Relaxed crystal structures

HgCd4O5 (I4/m), relaxed in r2SCAN+rVV10:
{"group": "I4/m", "cell": {"a": 7.481, "c": 4.694}, "sites": [["Hg", "2a", 0, 0, 0], ["Cd", "8h", 0.1989, 0.3969, 0], ["O", "2b", 0, 0, 0.5], ["O", "8h", 0.1059, 0.6913, 0]]}

Ca4InO5 (I4/m), relaxed in r2SCAN+rVV10:
{"group": "I4/m", "cell": {"a": 7.637, "c": 4.762}, "sites": [["Ca", "8h", 0.1989, 0.3969, 0], ["In", "2a", 0, 0, 0], ["O", "2b", 0, 0, 0.5], ["O", "8h", 0.1048, 0.6909, 0]]}

Ca4InO5 (I4/m), relaxed in PBEsol:
{"group": "I4/m", "cell": {"a": 7.624, "c": 4.751}, "sites": [["Ca", "8h", 0.1988, 0.3968, 0], ["In", "2a", 0, 0, 0], ["O", "2b", 0, 0, 0.5], ["O", "8h", 0.1053, 0.6902, 0]]}

Ti4CO5 (C2/m), relaxed in r2SCAN+rVV10:
{"group": "C2/m", "cell": {"a": 12.621, "b": 2.98, "c": 5.915, "beta": 105.59}, "sites": [["Ti", "4i", 0.1711, 0, 0.1214], ["Ti", "4i", 0.4958, 0, 0.2535], ["C", "2a", 0, 0, 0], ["O", "2c", 0, 0, 0.5], ["O", "4i", 0.3328, 0, 0.1296], ["O", "4i", 0.336, 0, 0.6825]]}

TlCa4O5 (I4/m), relaxed in r2SCAN+rVV10:
{"group": "I4/m", "cell": {"a": 7.705, "c": 4.768}, "sites": [["Tl", "2a", 0, 0, 0], ["Ca", "8h", 0.1969, 0.3949, 0], ["O", "2b", 0, 0, 0.5], ["O", "8h", 0.1095, 0.6833, 0]]}

Sr4InO5 (I4), relaxed in r2SCAN+rVV10:
{"group": "I4", "cell": {"a": 8.022, "c": 5.158}, "sites": [["Sr", "8c", 0.1019, 0.2976, 0], ["In", "2a", 0, 0, 0.4943], ["O", "2a", 0, 0, 0.0801], ["O", "8c", 0.099, 0.3005, 0.499]]}

TlSr4O5 (I4/m), relaxed in r2SCAN+rVV10:
{"group": "I4/m", "cell": {"a": 8.143, "c": 5.074}, "sites": [["Tl", "2a", 0, 0, 0], ["Sr", "8h", 0.2001, 0.3961, 0], ["O", "2b", 0, 0, 0.5], ["O", "8h", 0.1037, 0.6908, 0]]}

Ba4LaO5 (I4), relaxed in r2SCAN+rVV10:
{"group": "I4", "cell": {"a": 8.583, "c": 5.422}, "sites": [["Ba", "8c", 0.0996, 0.3006, 0], ["La", "2a", 0, 0, 0.4926], ["O", "2a", 0, 0, 0.0214], ["O", "8c", 0.0925, 0.2718, 0.4997]]}

NaCd4O5 (Immm), relaxed in r2SCAN+rVV10:
{"group": "Immm", "cell": {"a": 3.291, "b": 4.659, "c": 16.45}, "sites": [["Na", "2a", 0, 0, 0], ["Cd", "4i", 0, 0, 0.1993], ["Cd", "4i", 0, 0, 0.4034], ["O", "2d", 0.5, 0, 0.5], ["O", "4j", 0.5, 0, 0.1063], ["O", "4j", 0.5, 0, 0.3016]]}

Li4TaO5 (C2/m), relaxed in r2SCAN+rVV10:
{"group": "C2/m", "cell": {"a": 9.342, "b": 4.056, "c": 9.602, "beta": 92.57}, "sites": [["Li", "4i", 0.0471, 0, 0.3772], ["Li", "4i", 0.1517, 0, 0.0511], ["Li", "4i", 0.3666, 0, 0.4465], ["Li", "4i", 0.4355, 0, 0.1387], ["Ta", "4i", 0.2662, 0, 0.7328], ["O", "4i", 0.0885, 0, 0.8533], ["O", "4i", 0.15, 0, 0.5654], ["O", "4i", 0.2361, 0, 0.2588], ["O", "4i", 0.3405, 0, 0.9323], ["O", "4i", 0.448, 0, 0.6545]]}

KBa4O5 (Immm), relaxed in r2SCAN+rVV10:
{"group": "Immm", "cell": {"a": 3.95, "b": 5.277, "c": 19.728}, "sites": [["K", "2a", 0, 0, 0], ["Ba", "4i", 0, 0, 0.1989], ["Ba", "4i", 0, 0, 0.4067], ["O", "2d", 0.5, 0, 0.5], ["O", "4j", 0.5, 0, 0.1091], ["O", "4j", 0.5, 0, 0.3024]]}

KBa4O5 (Immm), relaxed in PBEsol:
{"group": "Immm", "cell": {"a": 3.862, "b": 5.425, "c": 19.307}, "sites": [["K", "2a", 0, 0, 0], ["Ba", "4i", 0, 0, 0.1991], ["Ba", "4i", 0, 0, 0.4043], ["O", "2d", 0.5, 0, 0.5], ["O", "4j", 0.5, 0, 0.1127], ["O", "4j", 0.5, 0, 0.3051]]}
